Relaxed crystal structures

Cr4OsGaC2 (P-6m2), relaxed in r2SCAN:
{"group": "P-6m2", "cell": {"a": 2.823, "c": 12.77}, "sites": [["Cr", "2g", 0, 0, 0.3364], ["Cr", "2h", "1/3", "2/3", 0.1634], ["Os", "1a", 0, 0, 0], ["Ga", "1d", "1/3", "2/3", 0.5], ["C", "2i", "2/3", "1/3", 0.251]]}

Cr4OsGaC2 (Pmmn), no spin, relaxed in r2SCAN:
{"group": "Pmmn", "origin": 2, "cell": {"a": 2.818, "b": 12.728, "c": 4.82}, "sites": [["Os", "2a", 0.25, 0.25, 0.6017], ["Ga", "2b", 0.25, 0.75, 0.9111], ["Cr", "4e", 0.25, 0.0835, 0.9036], ["Cr", "4e", 0.25, 0.9151, 0.5808], ["C", "4e", 0.25, 0.0017, 0.2466]]}

Cr4OsGaC2 (P-6m2), relaxed in PBEsol:
{"group": "P-6m2", "cell": {"a": 2.787, "c": 12.596}, "sites": [["Cr", "2g", 0, 0, 0.3348], ["Cr", "2h", "1/3", "2/3", 0.1644], ["Os", "1a", 0, 0, 0], ["Ga", "1d", "1/3", "2/3", 0.5], ["C", "2i", "2/3", "1/3", 0.2516]]}

Nb4GaAlC2 (P-6m2), relaxed in r2SCAN:
{"group": "P-6m2", "cell": {"a": 3.119, "c": 13.767}, "sites": [["Nb", "2g", 0, 0, 0.3376], ["Nb", "2h", "1/3", "2/3", 0.158], ["Ga", "1a", 0, 0, 0], ["Al", "1d", "1/3", "2/3", 0.5], ["C", "2i", "2/3", "1/3", 0.2478]]}
